Relaxed point defects in YGe3 (Cmcm)

Each is one defect in a periodic cell, named by the atoms that it adds and removes. Nearby atoms may have rearranged, and its site needn't be the most stable one. Unless it was free, the lattice is the bulk crystal's, which may come from another functional.

Ga in place of one Y atom (GaGe54Y17), relaxed in r2SCAN:
72
Lattice="0 0 11.6887 6.0252 -10.5652 0 24.1007 -21.1304 0" pbc="T T T"
Ge 24.101 -25.218 0.974
Ge 22.09 -21.977 0.974
Y 16.058 -19.346 0.974
Y 20.093 -19.346 0.974
Ge 14.027 -17.068 0.974
Ge 18.076 -17.117 0.974
Ge 14.071 -14.604 0.974
Ge 8.036 -11.412 0.974
Ge 12.05 -11.337 0.974
Ga 6.025 -8.579 0.974
Ge 4.049 -6.503 0.974
Ge 4.005 -4.039 0.974
Ge 26.095 -27.632 2.922
Ge 26.117 -25.169 2.916
Y 24.101 -22.94 2.936
Ge 22.156 -20.365 2.871
Ge 18.076 -20.323 2.925
Ge 16.081 -17.067 2.922
Ge 16.059 -14.604 2.916
Ge 12.05 -14.533 2.936
Y 10.048 -12.34 2.925
Y 14.053 -12.34 2.925
Ge 7.97 -9.8 2.871
Ge 6.025 -6.433 2.892
Ge 24.101 -25.225 4.877
Ge 22.095 -21.919 4.866
Y 20.107 -19.353 4.857
Ge 14.056 -17.112 4.879
Ge 18.076 -17.121 4.88
Ge 14.059 -14.65 4.862
Ge 8.031 -11.354 4.866
Ge 12.05 -11.353 4.875
Y 6.025 -8.78 4.851
Y 10.019 -8.788 4.857
Ge 4.019 -6.547 4.879
Ge 4.016 -4.085 4.862
Ge 26.094 -27.638 6.818
Ge 26.113 -25.176 6.818
Y 24.101 -22.931 6.818
Ge 18.076 -20.328 6.818
Ge 22.105 -20.34 6.818
Ge 16.082 -17.072 6.818
Ge 12.05 -14.598 6.818
Ge 16.063 -14.61 6.818
Y 10.044 -12.365 6.818
Y 14.056 -12.365 6.818
Ge 8.021 -9.775 6.818
Ge 6.025 -6.5 6.818
Ge 24.101 -25.225 8.759
Ge 22.095 -21.919 8.77
Y 20.107 -19.353 8.78
Ge 14.056 -17.112 8.757
Ge 18.076 -17.121 8.757
Ge 14.059 -14.65 8.775
Ge 8.031 -11.354 8.77
Ge 12.05 -11.353 8.762
Y 6.025 -8.78 8.785
Y 10.019 -8.788 8.78
Ge 4.019 -6.547 8.757
Ge 4.016 -4.085 8.775
Ge 26.095 -27.632 10.715
Ge 26.117 -25.169 10.721
Y 24.101 -22.94 10.701
Ge 18.076 -20.323 10.712
Ge 16.081 -17.067 10.715
Ge 16.059 -14.604 10.721
Ge 12.05 -14.533 10.701
Y 10.048 -12.34 10.712
Y 14.053 -12.34 10.712
Ge 6.025 -6.433 10.745
Ge 22.156 -20.365 10.766
Ge 7.97 -9.8 10.766

Ga in place of one Ge atom (GaGe53Y18), relaxed in r2SCAN:
72
Lattice="0 0 11.6887 6.0252 -10.5652 0 24.1007 -21.1304 0" pbc="T T T"
Ga 24.101 -25.263 0.974
Ge 22.098 -21.933 0.974
Y 16.064 -19.359 0.974
Y 20.087 -19.359 0.974
Ge 18.076 -17.166 0.974
Ge 14.058 -17.096 0.974
Ge 14.072 -14.633 0.974
Ge 8.028 -11.368 0.974
Ge 12.05 -11.345 0.974
Y 6.025 -8.775 0.974
Ge 4.018 -6.531 0.974
Ge 4.004 -4.068 0.974
Ge 26.085 -27.612 2.907
Y 24.101 -22.901 2.934
Ge 18.076 -20.333 2.93
Ge 22.094 -20.343 2.921
Ge 16.092 -17.047 2.907
Ge 12.05 -14.59 2.927
Y 10.048 -12.344 2.919
Y 14.052 -12.344 2.919
Ge 8.032 -9.778 2.921
Ge 6.025 -6.486 2.922
Ge 26.123 -25.147 2.962
Ge 16.053 -14.582 2.962
Ge 24.101 -25.202 4.865
Ge 22.086 -21.925 4.872
Y 16.067 -19.34 4.869
Y 20.084 -19.34 4.869
Ge 14.047 -17.109 4.872
Ge 18.076 -17.098 4.89
Ge 14.097 -14.646 4.853
Ge 8.04 -11.359 4.872
Ge 12.05 -11.359 4.874
Y 6.025 -8.783 4.872
Ge 4.028 -6.544 4.872
Ge 3.978 -4.081 4.853
Ge 26.084 -27.614 6.818
Ge 26.119 -25.153 6.818
Y 24.101 -22.917 6.818
Ge 18.076 -20.334 6.818
Ge 22.089 -20.337 6.818
Ge 16.092 -17.049 6.818
Ge 12.05 -14.593 6.818
Ge 16.057 -14.588 6.818
Y 10.051 -12.355 6.818
Y 14.05 -12.355 6.818
Ge 8.037 -9.771 6.818
Ge 6.025 -6.491 6.818
Ge 18.076 -17.098 8.747
Ge 24.101 -25.202 8.772
Ge 22.086 -21.925 8.764
Y 16.067 -19.34 8.768
Y 20.084 -19.34 8.768
Ge 14.047 -17.109 8.765
Ge 14.097 -14.646 8.784
Ge 8.04 -11.359 8.764
Ge 12.05 -11.359 8.763
Y 6.025 -8.783 8.765
Ge 4.028 -6.544 8.765
Ge 3.978 -4.081 8.784
Ge 26.085 -27.612 10.73
Ge 26.123 -25.147 10.675
Y 24.101 -22.901 10.703
Ge 18.076 -20.333 10.707
Ge 22.094 -20.343 10.716
Ge 16.092 -17.047 10.73
Ge 12.05 -14.59 10.709
Ge 16.053 -14.582 10.675
Y 10.048 -12.344 10.717
Y 14.052 -12.344 10.717
Ge 8.032 -9.778 10.716
Ge 6.025 -6.486 10.715
